Relaxed structures from a DFT study of interstitial H near the interface of orthorhombic Hf0.5Zr0.5O2(100) on amorphous SiO2

They can include metastable forms and reference structures, such as a clean host or a free molecule. Learned potentials proposed many of the starting structures, and made any amorphous part.

A periodic cell (HHf25O174Si37Zr25, charge -2, net moment 1 μB), relaxed in r2SCAN:
262
Lattice="11.3069 0 0 0.0483 11.343 0 0 0 25.8547" pbc="T T T"
O 2.894 5.983 0.116
O 9.702 7.968 0.055
O 11.206 10.233 0.059
O 6.737 1.028 0.185
O 4.96 7.606 0.192
O 7.29 8.799 0.231
O 9.318 1.872 0.255
O 0.392 6.799 0.283
O 4.873 4.084 0.353
O 2.468 10.893 0.378
Zr 9.14 4.109 0.923
Zr 2.396 1.834 0.988
Hf 1.115 5.011 1.012
Hf 3.577 9.25 1.01
Zr 11.272 8.578 1.247
Zr 4.631 5.785 1.293
Zr 6.837 10.62 1.302
Hf 10.452 0.622 1.448
Hf 5.906 2.775 1.366
Hf 8.207 7.335 1.452
O 8.805 10.785 1.733
O 4.231 1.614 1.796
O 10.974 3.642 1.797
O 6.589 6.154 1.778
O 1.882 8.455 1.841
O 7.67 3.315 2.425
O 5.229 10.095 2.355
O 0.924 1.08 2.464
O 2.044 3.367 2.507
O 9.013 5.517 2.49
O 3.11 5.568 2.604
O 4.169 7.88 2.624
O 9.861 7.949 2.606
O 11.004 10.242 2.694
O 6.476 1.006 2.753
O 5.235 4.08 2.943
O 0.659 6.173 2.893
O 7.422 8.864 2.869
O 9.775 1.64 3.112
O 2.982 10.77 3.098
Zr 4.596 0.512 3.611
Zr 0.254 2.857 3.646
Zr 7.094 5.189 3.615
Zr 2.42 7.344 3.612
Zr 9.233 9.74 3.736
Hf 5.642 8.593 3.947
Hf 7.923 1.861 4.029
Hf 3.426 4.095 4.034
Hf 10.26 6.341 4.02
Hf 1.21 10.889 3.989
O 1.179 8.775 4.443
O 10.37 4.26 4.517
O 5.781 6.58 4.461
O 8.069 11.155 4.546
O 3.541 1.974 4.553
O 5.09 10.341 5.003
O 0.498 1.303 5.056
O 7.306 3.602 5.083
O 2.737 5.827 5.082
O 9.552 8.133 5.063
O 8.51 5.847 5.237
O 3.904 8.139 5.237
O 1.725 3.523 5.295
O 10.681 10.408 5.282
O 6.142 1.373 5.351
O 6.98 8.844 5.643
O 4.726 4.324 5.678
O 0.17 6.538 5.705
O 9.166 2.031 5.753
O 2.298 11.001 5.756
Zr 2.386 1.712 6.32
Zr 9.11 4.106 6.295
Zr 4.576 6.396 6.265
Zr 0.087 8.648 6.265
Zr 6.82 10.948 6.281
Hf 10.371 0.663 6.625
Hf 8.13 7.467 6.581
Hf 3.676 9.754 6.627
Hf 5.884 2.994 6.684
Hf 1.34 5.123 6.654
H 4.174 0.356 6.762
O 6.451 6.284 7.083
O 1.922 8.568 7.116
O 10.91 3.982 7.177
O 8.644 10.859 7.178
O 3.993 2.349 7.544
O 0.851 1.144 7.643
O 3.135 5.658 7.634
O 9.904 7.994 7.644
O 7.654 3.461 7.745
O 5.515 10.132 7.736
O 8.81 5.73 7.845
O 11.014 10.249 7.837
O 6.45 1.215 7.94
O 4.269 7.994 7.861
O 1.843 3.505 8.038
O 0.741 6.304 8.322
O 9.747 1.746 8.427
O 5.348 4.165 8.435
O 7.542 8.517 8.37
O 3.026 10.729 8.45
Zr 4.652 0.595 8.81
Zr 6.993 5.317 8.912
Zr 2.499 7.423 8.852
Zr 9.188 9.76 8.884
Zr 0.137 2.906 9
Hf 3.495 3.906 9.225
Hf 10.224 6.48 9.181
Hf 1.164 10.836 9.172
Hf 5.699 8.737 9.321
Hf 7.903 1.962 9.352
O 5.719 6.663 9.706
O 1.188 8.767 9.653
O 10.321 4.418 9.844
O 3.531 1.901 10.046
O 8.244 11.303 9.953
O 0.582 1.213 10.164
O 2.745 5.788 10.206
O 9.61 8.191 10.258
O 5.133 10.532 10.271
O 7.316 3.763 10.426
O 8.436 6.032 10.429
O 10.686 10.397 10.377
O 3.879 8.218 10.553
O 6.235 1.524 10.664
O 1.588 3.509 10.688
O 4.647 4.268 11.032
O 0.034 6.579 11.018
O 7.018 8.996 10.971
O 9.185 2.246 11.111
O 2.207 10.823 11.167
Zr 4.448 6.381 11.407
Zr 2.167 1.558 11.542
Zr 9.046 4.322 11.502
Zr 0.154 8.689 11.454
Hf 10.007 0.456 11.67
Zr 6.728 11.028 11.671
Hf 1.253 5.258 11.81
Hf 8.236 7.601 11.846
Hf 5.912 3.077 12.097
O 6.385 6.369 12.16
O 1.836 8.246 12.33
Hf 3.368 9.516 12.294
O 10.856 4.018 12.536
O 8.468 11.171 12.59
O 0.243 1.503 12.671
O 3.004 5.812 12.82
O 9.891 8.215 12.902
O 3.444 0.997 13.017
O 8.781 5.846 13.018
O 10.981 10.368 12.962
O 5.168 10.402 13.109
O 6.063 1.295 13.157
O 4.608 7.743 13.176
O 1.888 3.289 13.301
O 7.467 3.822 13.252
Si 0.273 2.908 13.437
O 4.537 3.442 13.596
Si 6.094 7.238 13.563
O 7.279 8.289 13.556
Si 4.781 0.514 13.798
O 0.793 5.865 13.758
Si 10.34 9.317 14.021
Si 7.811 5.175 14.15
O 2.724 9.882 14.187
Si 2.267 6.142 14.301
Si 3.164 3.532 14.391
O 6.479 6.03 14.629
O 0.301 8.76 14.846
O 11.042 2.735 14.909
O 9.205 9.63 15.14
O 2.888 4.916 15.176
O 2.521 7.453 15.195
Si 1.883 8.947 15.173
O 4.754 0.675 15.435
O 2.858 2.383 15.506
O 8.693 4.995 15.5
O 0.377 0.308 15.981
Si 11.08 1.782 16.206
Si 4.098 1.84 16.377
O 9.538 7.366 16.461
O 9.529 1.576 16.625
O 5.069 3.15 16.553
Si 9.231 8.957 16.624
Si 9.419 5.776 16.724
O 1.802 9.56 16.704
O 10.813 5.015 17.063
Si 0.566 10.504 17.146
O 0.559 2.632 17.339
O 7.509 3.073 17.349
O 7.804 9.148 17.428
O 10.463 9.701 17.401
Si 6.043 3.576 17.765
O 3.669 1.411 17.892
Si 8.714 2.168 17.881
Si 11.097 3.816 18.13
O 8.642 5.576 18.114
O 6.096 5.156 18.151
O 0.824 0.001 18.506
O 8.093 0.936 18.708
O 9.748 3.1 18.726
Si 7.095 8.908 18.893
Si 7.342 5.802 19.005
O 5.565 2.745 19.068
O 5.481 9.062 19.177
O 0.684 4.336 19.343
O 7.321 7.373 19.303
Si 4.252 1.847 19.36
O 1.323 6.899 19.691
O 7.817 9.937 19.91
Si 8.463 0.045 20
O 0.588 9.37 20.048
Si 0.338 10.949 19.981
O 4.705 0.522 20.141
O 10.086 11.233 20.11
O 3.298 2.653 20.413
O 7.475 5.033 20.41
Si 1.177 5.439 20.384
O 3.112 8.732 20.426
Si 1.575 8.237 20.576
Si 4.721 8.788 20.611
O 2.634 5.083 20.952
O 1.002 0.428 21.155
O 5.084 4.347 21.225
O 7.979 0.839 21.292
O 5.232 7.429 21.33
Si 3.572 3.892 21.465
O 0.169 5.548 21.648
Si 4.69 0.151 21.725
Si 6.598 4.59 21.693
O 5.107 9.931 21.697
O 1.071 7.957 22.091
O 7.244 3.23 22.244
O 3.262 0.379 22.376
O 5.734 1.065 22.549
Si 7.239 1.638 22.451
Si 1.696 0.639 22.592
O 6.543 5.752 22.816
Si 0.459 6.633 22.834
Si 5.497 6.994 22.879
O 3.383 3.652 23.056
O 1.408 2.127 23.16
O 4.115 6.627 23.605
O 10.418 6.795 23.691
O 6.198 8.192 23.723
O 1.226 10.905 23.691
O 8.077 1.369 23.802
O 1.647 6.186 23.806
Si 2.51 2.838 24.174
Si 2.856 6.914 24.628
O 3.302 1.702 24.978
O 2.711 8.453 25.084
Si 5.913 8.636 25.241
Si 7.913 1.875 25.311
Si 10.206 6.45 25.289
Si 1.148 11.069 25.29
O 1.881 3.574 25.524
O 10.721 4.816 25.538
O 7.423 3.381 25.638
O 5.234 10.064 25.595
O 0.598 1.2 25.785
O 8.648 5.89 25.771

A periodic cell (HHf25O174Si37Zr25, charge +1), relaxed in r2SCAN:
262
Lattice="11.3069 0 0 0.0483 11.343 0 0 0 25.8547" pbc="T T T"
O 9.695 7.989 0.005
O 11.19 10.277 0.037
O 6.736 1.078 0.118
O 2.89 6.003 0.139
O 4.96 7.64 0.196
O 7.277 8.821 0.228
O 9.314 1.886 0.29
O 0.359 6.79 0.307
O 2.458 10.902 0.348
O 4.895 4.118 0.379
Zr 2.421 1.841 0.949
Hf 1.111 4.998 0.949
Zr 9.138 4.121 0.951
Hf 3.55 9.245 0.965
Zr 11.288 8.612 1.19
Zr 6.868 10.693 1.199
Hf 5.924 2.785 1.341
Zr 4.659 5.837 1.274
Hf 10.474 0.612 1.437
Hf 8.24 7.393 1.395
O 8.812 10.722 1.712
O 4.264 1.599 1.772
O 10.954 3.686 1.83
O 6.602 6.202 1.855
O 1.867 8.449 1.856
O 5.346 10.065 2.345
O 7.681 3.327 2.438
O 0.94 1.09 2.476
O 2.07 3.381 2.502
O 3.189 5.612 2.629
O 8.909 5.603 2.583
O 4.168 7.928 2.634
O 9.914 7.93 2.563
O 6.53 0.992 2.688
O 11.035 10.239 2.695
O 0.706 6.138 2.933
O 5.277 4.054 2.984
O 7.494 8.664 2.965
O 3.003 10.743 3.023
O 9.784 1.626 3.111
Zr 4.66 0.381 3.477
Zr 0.266 2.86 3.629
Zr 7.069 5.12 3.649
Zr 2.428 7.367 3.609
Zr 9.263 9.701 3.725
Hf 7.947 1.827 4.017
Hf 3.424 4.162 4.006
Hf 10.314 6.315 4.019
Hf 5.666 8.561 3.952
Hf 1.246 10.894 3.999
O 3.617 1.98 4.494
O 10.352 4.252 4.526
O 5.814 6.528 4.462
O 1.246 8.811 4.497
O 8.078 11.117 4.52
O 5.07 10.332 4.997
O 0.508 1.299 5.058
O 7.304 3.575 5.078
O 2.749 5.835 5.113
O 9.576 8.106 5.06
H 4.338 1.938 5.154
O 1.728 3.535 5.248
O 8.476 5.844 5.215
O 6.132 1.336 5.306
O 3.944 8.088 5.255
O 10.71 10.398 5.279
O 4.694 4.252 5.705
O 0.188 6.531 5.724
O 6.962 8.82 5.669
O 2.468 11.106 5.725
O 9.15 2.025 5.761
Zr 9.119 4.107 6.31
Zr 4.577 6.353 6.299
Zr 0.068 8.647 6.29
Zr 6.836 10.911 6.278
Zr 2.223 1.802 6.391
Hf 10.325 0.637 6.633
Hf 8.124 7.44 6.598
Hf 3.641 9.688 6.606
Hf 5.912 2.935 6.714
Hf 1.36 5.141 6.669
O 4.133 1.78 7.134
O 6.435 6.227 7.104
O 1.927 8.574 7.131
O 10.959 3.968 7.168
O 8.659 10.836 7.167
O 0.785 1.132 7.64
O 9.891 7.97 7.649
O 5.391 10.257 7.641
O 3.144 5.657 7.696
O 7.655 3.461 7.757
O 8.79 5.711 7.848
O 11.023 10.23 7.845
O 4.277 7.993 7.861
O 6.523 1.194 7.965
O 1.976 3.392 7.971
O 0.752 6.272 8.346
O 7.505 8.566 8.326
O 9.751 1.758 8.436
O 5.244 3.971 8.434
O 3.047 10.862 8.362
Zr 6.955 5.253 8.947
Zr 2.506 7.447 8.896
Zr 9.202 9.754 8.909
Zr 4.74 0.664 8.963
Zr 0.152 2.905 9
Hf 10.212 6.449 9.198
Hf 1.21 10.833 9.176
Hf 5.696 8.723 9.298
Hf 7.926 1.949 9.384
Hf 3.42 4.058 9.376
O 5.688 6.628 9.686
O 1.199 8.779 9.654
O 10.294 4.381 9.83
O 3.517 1.984 9.981
O 8.256 11.292 9.959
O 0.618 1.228 10.138
O 9.602 8.178 10.245
O 5.155 10.492 10.242
O 2.721 5.845 10.271
O 7.297 3.732 10.439
O 8.41 6.006 10.416
O 10.702 10.401 10.384
O 3.89 8.229 10.545
O 6.177 1.484 10.639
O 1.597 3.565 10.653
O 7.017 8.971 10.94
O 11.306 6.566 11.033
O 4.652 4.316 11.064
O 2.252 10.85 11.134
O 9.17 2.227 11.154
Zr 2.179 1.572 11.541
Zr 9.036 4.309 11.529
Zr 4.447 6.43 11.47
Zr 0.138 8.686 11.473
Hf 10.017 0.437 11.7
Zr 6.744 10.985 11.691
Hf 1.23 5.291 11.885
Hf 8.237 7.592 11.858
Hf 5.901 3.07 12.143
O 6.382 6.413 12.165
O 1.84 8.236 12.291
Hf 3.357 9.53 12.336
O 10.866 4.012 12.535
O 0.28 1.503 12.639
O 8.473 11.129 12.592
O 3.011 5.825 12.862
O 9.892 8.216 12.9
O 3.483 1 12.973
O 8.775 5.843 13.013
O 10.991 10.354 12.97
O 5.177 10.405 13.099
O 6.095 1.287 13.155
O 7.451 3.841 13.249
O 4.613 7.781 13.193
O 1.896 3.297 13.293
Si 0.281 2.895 13.443
O 7.288 8.331 13.538
O 4.531 3.437 13.598
Si 6.105 7.278 13.585
Si 4.803 0.518 13.803
O 0.799 5.873 13.803
Si 10.346 9.304 14.045
Si 7.81 5.187 14.172
O 2.702 9.882 14.185
Si 3.162 3.518 14.417
Si 2.28 6.136 14.356
O 6.486 6.062 14.63
O 0.317 8.723 14.828
O 11.029 2.696 14.893
O 9.214 9.627 15.149
O 2.888 4.895 15.207
O 2.554 7.459 15.211
Si 1.884 8.94 15.2
O 4.76 0.671 15.426
O 2.855 2.345 15.493
O 8.695 4.995 15.5
O 0.366 0.286 15.981
Si 11.061 1.758 16.211
Si 4.097 1.826 16.391
O 9.534 7.362 16.443
O 5.048 3.151 16.543
O 9.508 1.559 16.608
Si 9.226 8.95 16.642
Si 9.422 5.777 16.735
O 1.801 9.553 16.713
O 10.813 5.007 17.05
Si 0.562 10.495 17.161
O 0.548 2.619 17.324
O 7.494 3.074 17.313
O 7.798 9.144 17.432
O 10.467 9.683 17.409
Si 6.036 3.584 17.752
O 3.678 1.388 17.898
Si 8.69 2.163 17.861
Si 11.084 3.804 18.12
O 6.097 5.163 18.136
O 8.643 5.584 18.119
O 0.887 11.325 18.513
O 8.059 0.936 18.686
O 9.729 3.093 18.702
Si 7.085 8.913 18.901
Si 7.336 5.809 19.003
O 5.561 2.757 19.056
O 5.472 9.078 19.18
O 0.671 4.322 19.333
O 7.303 7.377 19.308
Si 4.26 1.849 19.363
O 1.273 6.905 19.685
O 7.815 9.942 19.912
Si 8.45 0.056 19.979
Si 0.322 10.957 19.983
O 0.546 9.379 20.108
O 10.078 11.272 20.082
O 4.735 0.545 20.167
O 3.292 2.659 20.401
O 7.472 5.036 20.409
Si 1.154 5.436 20.363
O 3.085 8.733 20.396
Si 1.554 8.235 20.573
Si 4.691 8.795 20.597
O 2.614 5.099 20.94
O 1 0.457 21.137
O 5.069 4.379 21.199
O 7.976 0.862 21.271
O 5.195 7.433 21.324
Si 3.563 3.911 21.431
O 0.16 5.524 21.646
Si 4.698 0.153 21.742
Si 6.581 4.601 21.679
O 5.058 9.922 21.709
O 1.105 7.923 22.107
O 7.197 3.237 22.258
O 3.27 0.426 22.39
Si 7.242 1.644 22.435
Si 1.697 0.662 22.561
O 5.762 1.019 22.599
O 6.519 5.756 22.817
Si 0.457 6.607 22.817
Si 5.48 6.999 22.858
O 3.386 3.674 23.036
O 1.401 2.136 23.171
O 4.103 6.652 23.624
O 10.412 6.773 23.683
O 6.194 8.194 23.716
O 1.22 10.925 23.667
O 8.133 1.415 23.777
O 1.613 6.158 23.846
Si 2.521 2.855 24.137
Si 2.834 6.905 24.619
O 3.321 1.738 24.977
O 2.669 8.443 25.111
Si 5.903 8.659 25.212
Si 7.948 1.919 25.27
Si 10.205 6.447 25.267
Si 1.141 11.101 25.252
O 1.887 3.583 25.51
O 10.705 4.801 25.534
O 7.457 3.418 25.649
O 5.228 10.087 25.581
O 0.603 1.225 25.796
O 8.658 5.895 25.819

A periodic cell (HHf25O174Si37Zr25, net moment 1 μB), relaxed in r2SCAN:
262
Lattice="11.3069 0 0 0.0483 11.343 0 0 0 25.8547" pbc="T T T"
O 9.683 8.004 0.005
O 11.182 10.279 0.037
O 6.721 1.079 0.157
O 2.871 6.016 0.163
O 4.941 7.658 0.22
O 7.259 8.848 0.246
O 9.299 1.891 0.28
O 0.339 6.792 0.311
O 4.871 4.125 0.403
O 2.442 10.928 0.371
Zr 9.104 4.135 0.937
Hf 1.087 4.985 0.94
Zr 2.413 1.854 0.951
Hf 3.554 9.306 1.051
Zr 11.293 8.615 1.195
Zr 4.641 5.851 1.296
Zr 6.827 10.702 1.266
Hf 10.456 0.619 1.436
Hf 5.905 2.787 1.359
Hf 8.229 7.411 1.395
O 8.79 10.751 1.739
O 4.245 1.603 1.778
O 10.91 3.694 1.812
O 6.594 6.208 1.853
O 1.863 8.454 1.876
O 7.685 3.331 2.426
O 2.023 3.425 2.431
O 5.308 10.092 2.387
O 0.932 1.099 2.46
O 8.898 5.621 2.574
O 4.162 7.921 2.648
O 9.908 7.938 2.559
O 6.48 1.028 2.744
O 3.209 5.596 2.67
O 11.027 10.247 2.689
O 0.7 6.133 2.928
O 5.288 4.035 3.005
O 7.484 8.69 2.959
O 3.006 10.731 3.033
O 9.778 1.631 3.106
Zr 4.588 0.518 3.615
Zr 0.252 2.872 3.601
Zr 7.065 5.129 3.648
Zr 2.428 7.345 3.626
Zr 9.262 9.709 3.732
Hf 7.943 1.825 4.021
Hf 3.433 4.091 4.023
Hf 10.308 6.319 4.013
Hf 5.653 8.589 3.952
Hf 1.25 10.89 3.985
O 3.473 1.992 4.459
O 10.325 4.25 4.507
O 5.819 6.539 4.462
O 1.227 8.798 4.486
O 8.086 11.118 4.538
O 0.486 1.306 5.032
O 5.096 10.327 5.003
O 7.299 3.577 5.064
O 2.756 5.829 5.131
O 9.574 8.104 5.057
O 1.661 3.58 5.218
O 8.474 5.843 5.213
O 6.166 1.331 5.335
O 3.942 8.111 5.26
O 10.709 10.396 5.28
O 4.688 4.271 5.71
O 0.187 6.53 5.717
O 6.966 8.814 5.682
O 2.431 11.087 5.722
O 9.154 2.024 5.765
Zr 2.232 1.833 6.263
Zr 9.118 4.1 6.299
Zr 4.576 6.377 6.287
Zr 0.091 8.647 6.281
Zr 6.823 10.912 6.296
Hf 10.338 0.633 6.625
Hf 8.13 7.436 6.596
Hf 3.698 9.738 6.636
H 4.373 0.474 6.686
Hf 5.883 2.927 6.662
Hf 1.368 5.153 6.665
O 6.44 6.219 7.099
O 1.938 8.602 7.139
O 4.104 1.836 7.199
O 10.959 3.974 7.162
O 8.654 10.833 7.187
O 0.813 1.13 7.605
O 9.911 7.961 7.645
O 7.641 3.442 7.731
O 3.153 5.661 7.7
O 8.802 5.693 7.841
O 5.511 10.144 7.763
O 11.024 10.229 7.841
O 1.99 3.398 7.936
O 4.286 7.983 7.863
O 6.498 1.181 7.984
O 0.761 6.28 8.342
O 9.76 1.756 8.435
O 5.25 3.968 8.427
O 7.548 8.49 8.367
O 3.089 10.815 8.414
Zr 6.96 5.235 8.916
Zr 2.52 7.449 8.881
Zr 9.209 9.737 8.903
Zr 4.764 0.609 9.019
Zr 0.176 2.894 8.964
Hf 1.216 10.83 9.149
Hf 10.22 6.443 9.186
Hf 3.432 4.048 9.348
Hf 5.72 8.692 9.323
Hf 7.928 1.935 9.363
O 5.69 6.597 9.687
O 1.214 8.78 9.656
O 10.317 4.372 9.825
O 3.54 1.968 9.984
O 8.274 11.284 9.976
O 0.633 1.22 10.12
O 2.732 5.831 10.263
O 9.625 8.167 10.252
O 5.134 10.458 10.333
O 7.302 3.713 10.425
O 8.421 5.993 10.408
O 10.717 10.394 10.375
O 3.9 8.206 10.548
O 1.608 3.55 10.632
O 6.191 1.457 10.655
O 11.328 6.563 11.024
O 7.05 8.97 10.954
O 9.173 2.22 11.148
O 4.655 4.295 11.065
O 2.258 10.848 11.133
Zr 2.191 1.563 11.524
Zr 9.05 4.295 11.505
Zr 4.459 6.406 11.462
Zr 0.162 8.686 11.464
Hf 10.022 0.433 11.68
Zr 6.766 10.972 11.723
Hf 8.264 7.575 11.85
Hf 1.243 5.278 11.86
Hf 5.911 3.059 12.133
O 6.4 6.402 12.159
O 1.862 8.25 12.297
Hf 3.389 9.533 12.307
O 10.876 4.007 12.523
O 0.286 1.498 12.628
O 8.496 11.137 12.616
O 3.015 5.822 12.852
O 9.91 8.208 12.9
O 3.499 1 12.967
O 8.795 5.828 13.008
O 11.001 10.354 12.96
O 5.197 10.399 13.136
O 6.106 1.288 13.171
O 7.459 3.832 13.245
O 4.631 7.77 13.187
O 1.907 3.295 13.278
Si 0.293 2.891 13.427
O 7.308 8.318 13.536
O 4.545 3.441 13.603
Si 6.123 7.269 13.573
Si 4.81 0.519 13.811
O 0.801 5.877 13.783
Si 10.356 9.307 14.034
Si 7.824 5.177 14.16
O 2.725 9.889 14.171
Si 2.278 6.144 14.338
Si 3.168 3.529 14.402
O 6.502 6.054 14.624
O 0.326 8.741 14.831
O 11.052 2.706 14.885
O 9.222 9.625 15.144
O 2.885 4.904 15.195
O 2.554 7.465 15.2
Si 1.899 8.954 15.18
O 4.761 0.685 15.435
O 2.856 2.362 15.487
O 8.704 4.992 15.499
O 0.368 0.298 15.978
Si 11.071 1.772 16.204
Si 4.094 1.844 16.386
O 9.532 7.363 16.451
O 9.514 1.582 16.599
O 5.046 3.168 16.553
Si 9.233 8.954 16.636
Si 9.42 5.777 16.735
O 1.816 9.57 16.699
O 10.814 5.015 17.061
Si 0.571 10.502 17.149
O 0.551 2.63 17.327
O 7.494 3.08 17.32
O 7.809 9.154 17.436
O 10.477 9.686 17.401
Si 6.037 3.588 17.762
O 3.664 1.408 17.892
Si 8.696 2.171 17.857
Si 11.087 3.81 18.128
O 8.639 5.58 18.12
O 6.098 5.164 18.162
O 0.882 11.336 18.505
O 8.073 0.937 18.679
O 9.732 3.096 18.706
Si 7.091 8.919 18.903
Si 7.342 5.814 19.017
O 5.566 2.746 19.059
O 5.475 9.065 19.182
O 0.668 4.326 19.347
O 7.322 7.386 19.312
Si 4.252 1.852 19.357
O 1.278 6.904 19.687
O 7.803 9.959 19.916
Si 8.451 0.067 19.982
Si 0.324 10.955 19.975
O 4.708 0.532 20.145
O 0.556 9.377 20.077
O 10.077 11.261 20.086
O 3.295 2.665 20.4
O 7.479 5.059 20.433
Si 1.163 5.44 20.374
O 3.091 8.733 20.402
Si 1.556 8.239 20.57
Si 4.698 8.794 20.604
O 2.631 5.106 20.927
O 0.998 0.445 21.136
O 5.082 4.374 21.201
O 7.983 0.889 21.266
O 5.197 7.439 21.345
Si 3.571 3.916 21.432
Si 4.69 0.157 21.725
Si 6.584 4.617 21.701
O 0.18 5.531 21.663
O 5.073 9.931 21.701
O 1.09 7.943 22.099
O 7.213 3.255 22.273
O 3.264 0.412 22.381
Si 7.237 1.659 22.436
Si 1.694 0.657 22.564
O 5.747 1.05 22.559
O 6.503 5.769 22.84
Si 0.458 6.629 22.831
Si 5.466 7.018 22.891
O 3.383 3.68 23.031
O 1.401 2.141 23.145
O 4.088 6.676 23.649
O 10.404 6.793 23.679
O 6.173 8.219 23.742
O 1.219 10.93 23.674
O 8.092 1.396 23.789
O 1.614 6.204 23.862
Si 2.51 2.86 24.129
Si 2.826 6.947 24.662
O 3.308 1.742 24.964
O 2.659 8.479 25.151
Si 5.878 8.684 25.244
Si 7.921 1.912 25.285
Si 10.188 6.461 25.267
Si 1.133 11.11 25.263
O 1.867 3.596 25.479
O 10.68 4.811 25.515
O 7.431 3.417 25.635
O 5.205 10.111 25.616
O 0.586 1.237 25.784
O 8.635 5.916 25.807
